Relaxed structures: amorphous Si37Ge10Te53

A learned potential made each cell by melting and quenching, and DFT then relaxed it at 0 K.

A cell of the glass, with its volume free (10 Ge, 37 Si and 53 Te atoms), relaxed in r2SCAN+rVV10:
100
Lattice="14.6111 0 0 0 14.6111 0 0 0 14.6111" pbc="T T T"
Si 0.178 13.249 0.045
Te 1.352 2.319 0.186
Te 14.49 6.634 0.376
Si 10.975 7.895 0.471
Te 4.165 12.714 0.586
Si 13.644 2.612 1.216
Si 8.664 4.586 1.323
Si 7.367 0.831 1.481
Si 10.816 5.733 1.498
Te 5.137 2.006 1.644
Si 13.111 4.909 1.57
Te 3.069 5.281 1.607
Te 5.147 8.875 1.57
Si 7.562 8.151 1.743
Si 12.19 11.407 1.834
Te 10.42 13.186 1.945
Si 11.151 9.353 2.299
Si 0.625 13.632 2.291
Te 9.245 2.376 2.354
Si 4.741 6.732 2.844
Si 2.959 13.212 2.838
Si 14.372 1.137 2.974
Te 6.953 13.565 3.146
Te 7.249 5.999 3.182
Te 8.803 9.799 3.183
Si 4.683 0.179 3.381
Si 1.801 4.456 3.65
Te 14.008 11.79 3.561
Si 14.14 5.164 3.68
Te 1.893 1.977 4.126
Te 10.648 6.071 4.146
Ge 12.078 8.285 4.255
Te 14.534 7.475 4.586
Te 2.757 11.588 4.646
Te 12.358 3.773 4.879
Te 10.841 0.155 5.32
Te 5.629 3.682 5.316
Te 4.145 7.229 5.266
Te 13.497 0.994 5.44
Si 3.333 4.843 5.363
Te 5.87 10.597 5.495
Ge 4.883 1.181 5.673
Si 11.561 9.42 6.336
Te 9.98 11.381 6.294
Te 8.829 3.605 6.498
Si 7.927 10.037 6.91
Te 8.326 7.57 6.955
Te 13.793 10.224 7.141
Te 6.468 14.036 7.106
Si 9.891 1.527 7.275
Si 2.681 3.981 7.413
Ge 3.547 1.723 7.651
Te 2.157 14.161 7.839
Si 10.612 8.021 7.935
Si 5.025 10.731 7.895
Te 11.794 5.866 7.958
Te 0.365 4.19 8.221
Si 4.344 12.996 8.462
Si 8.233 0.566 8.688
Te 4.031 8.552 8.657
Te 4.575 5.006 8.852
Te 12.722 13.22 8.895
Te 11.59 2.259 8.988
Ge 9.729 4.438 9.029
Te 7.182 10.849 9.203
Si 12.773 10.792 9.42
Te 0.101 7.701 9.55
Si 4.857 2.491 9.605
Te 10.668 9.433 10.066
Te 1.988 10.984 10.204
Te 7.263 2.304 10.252
Te 9.097 13.548 10.342
Si 0.838 5.41 10.428
Te 7.47 6.865 10.513
Ge 11.519 0.071 10.876
Si 14.422 9.904 10.864
Si 3.12 5.135 11.017
Te 4.711 13.553 10.953
Ge 5.41 8.687 11.052
Te 0.573 0.272 11.161
Ge 12.128 6.396 11.401
Si 2.269 13.015 11.647
Te 3.614 2.736 11.794
Te 13.809 4.293 11.912
Te 3.854 6.917 12.539
Te 11.263 12.095 12.659
Te 10.308 4.814 12.791
Si 8.252 6.282 12.794
Ge 14.002 9.712 13.23
Si 14.534 0.632 13.538
Si 12.727 7.665 13.514
Te 7.849 0.079 13.693
Te 7.662 10.514 13.667
Si 2.105 12.212 13.881
Te 12.201 1.476 14.034
Te 6.82 4.665 14.148
Te 1.804 9.739 14.236
Ge 8.725 8.165 14.253
Si 13.111 11.665 14.298
Ge 9.258 12.557 14.308

A cell of the glass, with its volume free (10 Ge, 37 Si and 53 Te atoms), relaxed in r2SCAN+rVV10:
100
Lattice="14.7793 0 0 0 14.7793 0 0 0 14.7793" pbc="T T T"
Te 4.942 9.824 0.129
Te 6 5.963 0.215
Te 1.008 8.03 0.453
Te 13.305 11.335 0.479
Si 9.607 11.92 0.776
Si 7.812 0.244 0.898
Te 14.42 0.494 0.94
Te 11.342 6.111 0.888
Si 5.657 1.2 1.075
Si 1.458 2.228 1.177
Te 9.992 9.451 1.151
Ge 12.315 3.592 1.405
Te 11.299 13.696 1.505
Te 7.334 12.622 1.582
Te 3.981 14.193 1.793
Ge 1.235 10.467 1.905
Te 9.679 1.118 2.33
Te 0.289 4.216 2.314
Te 5.095 3.02 2.741
Si 3.039 1.552 2.757
Si 10.264 6.384 3.144
Te 8.185 4.953 3.223
Si 9.435 8.658 3.492
Te 0.783 13.106 3.465
Te 3.263 9.436 3.642
Te 14.076 9.421 3.686
Te 6.914 8.842 3.826
Ge 13.019 11.98 4.116
Te 12.144 5.368 4.559
Te 12.941 1.327 4.725
Si 0.1 2.962 4.656
Te 1.411 6.335 4.943
Te 2.163 1.558 5.097
Si 1.361 9.813 5.179
Te 10.733 9.995 5.206
Si 1.1 12.059 5.717
Te 4.95 13.816 5.704
Te 8.892 2.455 5.807
Si 8.035 4.907 5.766
Ge 11.489 3.164 5.85
Te 8.803 13.369 6.098
Si 7.061 9.316 6.309
Si 0.421 4.586 6.438
Si 8.775 10.858 6.54
Te 5.657 4.647 6.616
Si 0.954 8.066 6.711
Te 13.641 11.925 6.805
Te 9.554 6.415 7.01
Te 4.957 10.344 7.26
Te 2.637 13.331 7.263
Te 13.326 7.911 7.531
Te 2.349 3.73 7.88
Si 13.646 5.436 8.114
Si 5.789 14.047 8.082
Ge 12.133 3.453 8.243
Ge 7.451 7.769 8.193
Si 8.454 2.076 8.279
Si 8.042 14.569 8.305
Te 2.722 7.9 8.497
Te 11.257 13.504 8.611
Ge 6.212 3.022 8.666
Te 9.307 9.82 8.868
Te 4.374 1.158 9.015
Te 13.973 1.714 8.956
Si 5.766 11.898 9.122
Si 2.043 5.656 9.477
Te 10.113 3.081 9.901
Te 0.404 13.167 9.913
Si 7.886 11.555 10.135
Si 9.189 13.557 10.089
Si 12.985 14.465 10.148
Te 14.556 5.418 10.509
Te 5.93 4.813 10.931
Te 4.076 11.843 10.979
Si 3.5 5.567 11.343
Te 4.117 8.006 11.552
Te 0.122 9.358 11.568
Te 11.339 10.756 11.911
Si 0.292 11.818 12.049
Te 6.197 0.584 12.05
Te 1.296 1.109 12.157
Si 9.863 14.202 12.323
Si 7.576 10.993 12.383
Si 12.282 14.489 12.42
Te 8.078 8.5 12.493
Si 13.013 12.314 12.963
Si 9.531 12.004 13.199
Ge 5.528 12.042 13.338
Si 8.304 0.808 13.449
Si 13.795 1.307 13.401
Si 6.286 4.001 13.403
Ge 2.405 9.505 13.424
Te 12.835 3.62 13.501
Te 2.32 5.007 13.49
Si 5.838 7.962 13.468
Te 8.709 3.329 13.71
Si 4.968 2.067 13.795
Si 2.582 2.509 13.822
Te 1.992 12.199 13.865
Ge 13.473 8.778 13.961

A cell of the glass, with its volume free (10 Ge, 37 Si and 53 Te atoms), relaxed in r2SCAN+rVV10:
100
Lattice="14.9542 0 0 0 14.9542 0 0 0 14.9542" pbc="T T T"
Te 0.913 4.068 0.226
Ge 14.907 0.015 0.298
Te 4.787 4.161 0.336
Te 7.831 6.249 0.786
Te 13.889 12.628 0.768
Te 11.892 5.025 0.936
Te 10.913 8.942 1.01
Te 2.29 7.706 1.288
Si 9.296 12.324 1.301
Si 2.775 5.207 1.478
Si 6.95 12.038 1.54
Si 10.122 6.661 1.73
Te 14.774 1.526 2.426
Te 6.516 9.711 2.498
Te 10.086 14.405 2.508
Si 12.403 13.388 2.645
Si 10.091 10.61 2.776
Te 13.656 7.627 3.12
Te 6.312 13.743 3.416
Te 8.698 2.989 3.723
Si 2.851 4.415 3.693
Te 4.444 2.431 3.9
Te 12.28 11.19 3.877
Si 13.677 14.829 3.924
Ge 11.421 3.362 4.061
Te 9.852 6.661 4.205
Si 8.183 10.408 4.266
Te 6.201 6.351 4.489
Te 1.365 11.546 4.534
Te 0.568 3.946 4.699
Ge 14.939 6.463 5.005
Si 3.776 5.945 5.128
Ge 11.902 8.198 5.124
Si 7.479 12.45 5.266
Si 0.164 13.617 5.354
Te 12.149 1.115 5.481
Si 7.314 4.152 5.453
Te 2.216 7.868 5.458
Te 1.934 0.305 6.065
Te 9.841 12.966 6.146
Si 5.402 2.963 6.227
Te 8.401 9.018 6.388
Ge 11.254 4.318 6.46
Si 2.466 11.384 6.848
Si 4.12 4.722 7.018
Te 13.057 6.332 7.025
Te 4.745 10.272 6.973
Te 13.415 13.13 7.178
Si 6.239 12.315 7.32
Te 8.16 1.057 7.407
Te 8.785 5.15 7.436
Si 9.501 10.946 7.651
Si 2.688 13.577 7.754
Si 5.688 1.339 7.967
Te 2.251 3.627 8.256
Te 0.978 9.831 8.276
Si 4.932 14.03 8.335
Te 11.55 2.665 8.557
Te 11.509 9.793 8.706
Si 9.066 2.94 8.783
Te 5.242 6.144 8.76
Si 7.877 11.805 9.035
Si 14.68 11.877 8.955
Si 1.294 13.447 9.635
Te 14.808 0.565 9.742
Si 4.051 4.234 9.956
Te 9.325 13.665 10.003
Si 5.51 2.389 10.109
Ge 11.205 6.434 10.503
Te 12.679 11.573 10.496
Si 4.858 13.71 10.76
Ge 7.788 2.863 10.869
Te 13.744 7.619 10.882
Te 7.006 10.421 10.953
Te 0.378 4.175 11.223
Te 2.812 12.315 11.281
Si 4.614 0.884 11.701
Te 11.629 3.992 11.719
Si 2.754 4.83 11.833
Si 0.532 1.716 11.863
Te 7.119 5.139 11.929
Te 2.972 7.319 11.979
Si 6.426 12.565 12.189
Ge 8.526 13.703 12.449
Te 10.095 7.876 12.523
Ge 8.285 1.226 12.743
Si 2.623 1.367 12.881
Ge 13.119 9.358 12.956
Te 13.593 1.396 13.491
Si 8.932 5.887 13.513
Te 13.991 6.689 13.529
Te 0.741 10.222 13.515
Si 2.928 3.531 13.746
Te 5.946 1.097 13.863
Si 10.516 4.258 13.904
Si 1.359 7.842 13.863
Te 10.153 12.18 13.866
Te 5.368 11.852 14.448
Te 2.457 14.584 14.69
Te 9.691 2.064 14.762

A cell of the glass, with its volume free (10 Ge, 37 Si and 53 Te atoms), relaxed in r2SCAN+rVV10:
100
Lattice="14.7994 0 0 0 14.7994 0 0 0 14.7994" pbc="T T T"
Te 3.091 8.699 0.217
Te 13.762 6.779 0.251
Ge 6.549 9.335 0.277
Si 2.399 12.755 0.306
Ge 3.195 2.198 0.547
Te 9.248 9.012 0.514
Te 11.777 13.824 0.683
Te 0.741 3.539 0.792
Te 11.556 3.04 0.892
Te 6.808 1.438 1.328
Te 1.064 14.503 1.568
Ge 2.315 10.772 1.671
Si 5.634 14.013 1.754
Te 14.546 10.469 2.048
Si 5.702 9.165 2.577
Te 5.316 6.694 2.958
Si 6.687 12.487 3.261
Te 9.164 3.925 3.402
Si 3.834 10.347 3.543
Te 3.922 14.541 3.592
Te 7.697 10.212 3.705
Te 10.545 7.719 3.883
Te 11.491 11.689 4.003
Te 13.167 4.775 4.213
Te 0.933 7.4 4.196
Ge 12.974 13.917 4.157
Te 8.255 14.136 4.286
Si 4.772 12.333 4.518
Si 10.757 5.353 4.728
Te 10.619 1.922 4.761
Te 0.611 12.669 5.011
Si 3.007 8.785 5.147
Te 1.094 1.73 5.349
Si 4.612 7.03 5.376
Si 11.713 8.539 5.943
Si 14.11 8.464 5.971
Te 3.534 4.884 6.145
Si 1.081 5.531 6.096
Si 11.321 10.792 6.317
Ge 14.299 3.67 6.429
Te 6.897 3.357 6.515
Si 0.153 10.599 6.513
Si 7.916 13.152 6.566
Si 0.128 14.641 6.69
Te 6.558 7.707 6.808
Te 12.402 14.637 6.784
Si 9.136 2.162 6.853
Si 10.024 5.495 6.978
Te 5.454 12.443 6.952
Te 2.51 10.044 7.32
Te 9.011 10.973 7.346
Si 7.724 5.537 7.49
Te 0.022 6.999 7.908
Te 11.019 7.485 8.137
Te 8.798 0.061 8.22
Te 13.118 11.047 8.178
Te 10.673 3.477 8.336
Te 1.22 13.752 8.809
Te 5.444 2.322 9.845
Te 7.923 5.82 10.049
Te 5.539 9.863 9.961
Te 12.843 1.465 10.288
Te 3.866 6.04 10.443
Ge 2.197 2.185 10.53
Si 0.351 0.479 10.697
Si 5.898 4.502 10.775
Te 6.122 13.72 10.805
Te 0.669 4.33 11.433
Te 9.055 10.651 11.357
Te 0.729 8.165 11.502
Si 4.678 8.122 11.588
Te 12.397 12.612 11.607
Si 6.637 11.383 11.692
Te 2.818 11.493 11.655
Te 11.32 4.584 11.984
Si 13.39 3.091 12.131
Te 11.728 8.442 12.065
Te 8.992 1.26 12.45
Si 14.514 13.76 12.413
Si 2.797 9.158 12.544
Te 2.798 0.914 12.878
Si 5.171 14.736 12.897
Ge 6.217 3.858 13.105
Te 6.52 7.525 13.184
Si 13.869 8.616 13.322
Si 1.012 12.087 13.36
Si 6.728 1.559 13.573
Si 9.973 3.207 13.691
Ge 1.356 5.613 13.8
Si 9.798 10.91 13.77
Ge 11.171 6.584 14.021
Si 6.268 11.489 14.023
Si 12.013 11.805 13.956
Si 14.107 10.712 14.346
Si 13.61 2.379 14.382
Ge 13.991 0.019 14.528
Te 4.161 4.594 14.529
Te 8.244 4.784 14.576
Te 8.334 12.822 14.632
Si 4.683 13.149 14.594

A cell of the glass, with its volume free (10 Ge, 37 Si and 53 Te atoms), relaxed in r2SCAN+rVV10:
100
Lattice="14.924 0 0 0 14.924 0 0 0 14.924" pbc="T T T"
Si 3.729 8.701 0.206
Si 11.381 5.374 0.297
Te 1.178 8.32 0.271
Si 4.231 10.979 0.352
Te 11.991 7.849 0.608
Si 6.564 11.155 0.556
Te 7.179 13.607 0.605
Te 13.388 3.878 0.729
Si 9.423 4.789 1.485
Ge 5.643 7.947 1.681
Te 2.85 5.122 2.215
Te 3.249 12.153 2.373
Te 9.776 2.516 2.529
Si 12.294 2.728 2.74
Ge 10.337 8.651 2.661
Te 12.854 0.259 2.92
Te 5.969 1.329 2.993
Te 8.552 6.61 2.961
Te 7.158 10.402 2.95
Si 6.635 13.843 3.056
Te 14.299 7.11 3.313
Te 1.701 1.777 3.436
Si 4.357 6.73 3.429
Si 5.351 11.989 3.736
Te 12.172 11.423 3.845
Si 11.984 7.62 4.226
Si 1.86 4.15 4.323
Te 8.998 13.902 4.279
Si 14.663 0.697 4.621
Te 2.776 8.371 4.655
Si 12.975 3.77 4.773
Si 14.772 5.226 4.905
Si 5.199 5.643 5.362
Ge 6.405 1.658 5.528
Te 11.107 5.384 5.487
Si 10.289 11.943 5.489
Te 0.66 13.472 5.548
Te 7.242 4.13 5.593
Si 13.497 12.071 5.954
Te 8.828 9.966 6.134
Si 12.532 8.732 6.217
Te 4.889 11.669 6.194
Si 8.285 0.298 6.399
Te 3.21 4.488 6.424
Te 13.868 2.138 6.526
Si 4.321 9.184 6.466
Te 14.657 9.946 6.716
Te 4.344 0.823 6.811
Te 6.17 7.47 6.827
Te 10.178 1.752 7.025
Si 11.635 12.892 7.216
Te 0.092 5.744 7.404
Ge 12.598 6.667 7.384
Si 10.799 9.34 7.661
Te 7.557 13.647 8.208
Ge 12.005 0.219 8.379
Si 5.958 0.659 8.767
Ge 3.747 9.317 8.88
Ge 7.398 2.674 9.125
Te 10.711 7.231 9.112
Te 11.264 11.297 9.155
Te 1.374 2.738 9.415
Te 5.057 3.896 9.62
Te 2.856 6.944 9.576
Te 6.037 10.357 9.697
Te 1.957 10.996 9.816
Te 12.296 3.309 9.955
Te 14.72 14.298 10.633
Te 4.369 14.819 10.582
Te 10.491 14.404 10.657
Si 3.447 2.244 10.805
Te 7.359 6.853 10.845
Si 14.495 3.214 11.163
Te 7.833 1.705 11.653
Si 5.668 5.259 11.826
Ge 10.723 2.002 11.934
Ge 6.165 8.944 11.901
Si 12.61 13.789 11.917
Si 3.555 6.355 11.962
Te 13.506 9.68 12.043
Si 2.614 10.336 12.152
Si 14.672 1.229 12.392
Te 14.77 5.324 12.479
Si 3.976 8.491 12.792
Te 10.23 5.337 12.946
Si 3.01 2.979 12.987
Si 6.75 3.519 13.042
Si 12.875 11.869 13.231
Te 3.789 12.322 13.199
Ge 10.862 9.126 13.37
Si 2.235 5.133 13.493
Si 0.685 10.115 13.504
Te 7.87 10.233 13.479
Te 12.678 0.564 13.822
Te 1.556 1.231 14.106
Te 5.004 2.37 14.434
Si 8.169 4.811 14.398
Te 6.217 6.381 14.497
Te 0.04 12.33 14.547
Te 10.927 11.482 14.729

A cell of the glass, with its volume free (10 Ge, 37 Si and 53 Te atoms), relaxed in r2SCAN+rVV10:
100
Lattice="14.8203 0 0 0 14.8203 0 0 0 14.8203" pbc="T T T"
Ge 10.238 3.342 0.43
Si 7.243 0.689 0.62
Te 9.137 10.986 0.716
Ge 2.228 6.649 0.933
Si 6.088 4.162 1.162
Te 14.087 6.952 1.232
Te 7.447 7.661 1.268
Te 3.404 8.913 1.519
Si 5.129 0.638 1.728
Si 3.185 14.103 1.729
Te 13.902 14.183 1.72
Si 1.078 2.74 1.794
Te 9.362 0.038 1.926
Te 11.732 8.292 1.94
Ge 1.26 0.478 2.577
Si 4.918 2.785 2.619
Si 7.438 5.471 2.551
Te 9.666 4.384 2.871
Si 2.724 3.403 3.353
Te 13.917 3.407 3.359
Te 3.691 12.238 3.444
Si 14.584 5.831 3.468
Te 2.395 5.955 3.686
Te 14.765 10.805 3.757
Si 13.457 13.001 3.9
Si 12.845 9.177 4.011
Te 10.994 12.523 4.121
Te 6.261 14.023 4.101
Si 6.017 3 4.64
Te 9.001 9.165 4.747
Te 6.376 5.507 4.878
Si 1.377 0.367 4.982
Te 8.079 1.515 4.994
Si 11.209 10.288 5.278
Te 13.589 7.169 5.374
Si 2.412 2.438 5.554
Si 2.872 13.46 5.594
Te 13.889 14.606 5.82
Te 5.279 9.986 6.155
Si 4.908 14.514 6.209
Si 4.645 2.035 6.269
Si 7.762 10.429 6.559
Te 1.648 11.69 6.992
Te 13.909 4.194 7.083
Te 9.754 4.279 7.235
Si 1.545 3.736 7.335
Te 3.087 5.748 7.347
Te 8.459 12.823 7.418
Si 8.182 2.37 7.532
Te 12.004 10.565 7.635
Si 6.049 13.414 7.94
Te 5.836 3.147 8.196
Si 5.102 11.328 8.271
Te 8.128 8.78 8.494
Te 1.523 0.16 8.69
Te 8.982 0.732 9.17
Si 3.014 11.756 9.156
Te 0.416 8.844 9.261
Si 13.975 5.287 9.404
Ge 1.336 2.616 9.511
Ge 10.631 9.352 9.664
Ge 10.198 4.133 9.966
Ge 3.225 5.631 9.97
Te 11.817 6.389 9.968
Te 6.428 10.325 10.143
Si 3.192 13.863 10.25
Te 5.655 14.536 10.175
Te 11.996 2.053 10.313
Si 0.986 6.608 10.267
Te 5.723 6.392 10.514
Te 13.736 12.594 10.478
Si 14.088 3.332 10.631
Si 1.944 10.287 10.66
Te 3.345 3.24 10.984
Te 9.604 11.8 11.075
Si 0.81 11.845 12.009
Te 3.351 8.8 12.14
Si 11.943 11.953 12.093
Te 7.278 3.032 12.217
Te 7.968 8.407 12.313
Si 2.047 13.795 12.357
Si 6.406 5.291 12.722
Te 0.572 6.719 12.758
Te 0.283 0.687 12.901
Te 12.253 9.586 12.939
Te 14.065 4.208 13.052
Ge 9.701 10.093 13.17
Te 7.627 14.141 13.346
Te 10.39 5.57 13.69
Te 11.778 13.878 13.699
Si 8.113 6.498 13.919
Te 4.323 1.225 13.995
Ge 1.648 2.806 14.005
Te 5.014 11.766 14.062
Si 2.984 10.197 14.237
Si 3.409 13.708 14.242
Te 4.387 5.117 14.338
Te 0.554 10.94 14.362
Ge 7.785 2.928 14.784
Si 9.562 13.342 14.76
